Relaxed crystal structures

ZnV2WO6 (R3), relaxed in r2SCAN+U:
{"group": "R3", "cell": {"a": 5.183, "c": 14.348}, "sites": [["W", "3a", 0, 0, 0], ["V", "3a", 0, 0, 0.309], ["Zn", "3a", 0, 0, 0.5416], ["V", "3a", 0, 0, 0.8007], ["O", "9b", -0.0002, 0.3225, 0.0585], ["O", "9b", 0.6232, 0.9645, 0.5694]]}

TiV6O8 (I-42m), relaxed in r2SCAN+U:
{"group": "I-42m", "cell": {"a": 6.068, "c": 8.587}, "sites": [["Ti", "2a", 0, 0, 0], ["V", "4c", 0, 0.5, 0], ["V", "8i", 0.2474, 0.2474, 0.2632], ["O", "4d", 0, 0.5, 0.25], ["O", "4e", 0, 0, 0.2312], ["O", "8i", 0.2307, 0.2307, 0.0116]]}

Nb2V4O9 (P3c1), relaxed in r2SCAN+U:
{"group": "P3c1", "cell": {"a": 5.142, "c": 14.413}, "sites": [["Nb", "2a", 0, 0, 0.995], ["Nb", "2b", "1/3", "2/3", 0.6716], ["V", "2c", "2/3", "1/3", 0.3318], ["V", "2a", 0, 0, 0.3101], ["V", "2b", "1/3", "2/3", 0.9756], ["V", "2c", "2/3", "1/3", 0.6411], ["O", "6d", 0.0298, 0.3472, 0.0715], ["O", "6d", 0.6969, 0.6883, 0.408], ["O", "6d", 0.3555, 0.0067, 0.7351]]}

Nb2V4O9 (Pbcn), relaxed in r2SCAN+U:
{"group": "Pbcn", "cell": {"a": 8.868, "b": 5.148, "c": 14.623}, "sites": [["Nb", "8d", 0.9714, -0.0045, 0.1474], ["V", "8d", 0.3346, -0.0095, 1.0011], ["V", "8d", 0.3359, -0.0059, 0.1831], ["O", "4c", 0, 0.2806, 0.25], ["O", "8d", 0.1481, 0.8462, 0.2516], ["O", "8d", 0.0056, 0.6678, 0.0869], ["O", "8d", 0.1654, 0.1577, 0.0949], ["O", "8d", 0.8358, 0.1739, 0.0763]]}

Nb2V4O9 (P-1), relaxed in r2SCAN+U:
{"group": "P-1", "cell": {"a": 5.098, "b": 5.139, "c": 14.436, "alpha": 91.57, "beta": 90.19, "gamma": 119.54}, "sites": [["Nb", "2i", 0.008, 0.0137, 0.1497], ["Nb", "2i", 0.2924, 0.6463, 0.5146], ["V", "2i", 0.0145, 0.031, 0.3436], ["V", "2i", 0.3242, 0.6488, 0.8193], ["V", "2i", 0.3345, 0.6673, 0.0092], ["V", "2i", 0.3481, 0.6964, 0.3122], ["O", "2i", 0.0171, 0.3332, 0.9145], ["O", "2i", 0.025, 0.34, 0.2492], ["O", "2i", 0.0281, 0.6883, 0.4123], ["O", "2i", 0.2997, 0.2752, 0.7531], ["O", "2i", 0.3148, 0.9688, 0.9154], ["O", "2i", 0.3197, 0.0151, 0.2498], ["O", "2i", 0.3437, 0.3275, 0.0853], ["O", "2i", 0.3629, 0.0086, 0.5808], ["O", "2i", 0.3684, 0.4057, 0.4152]]}
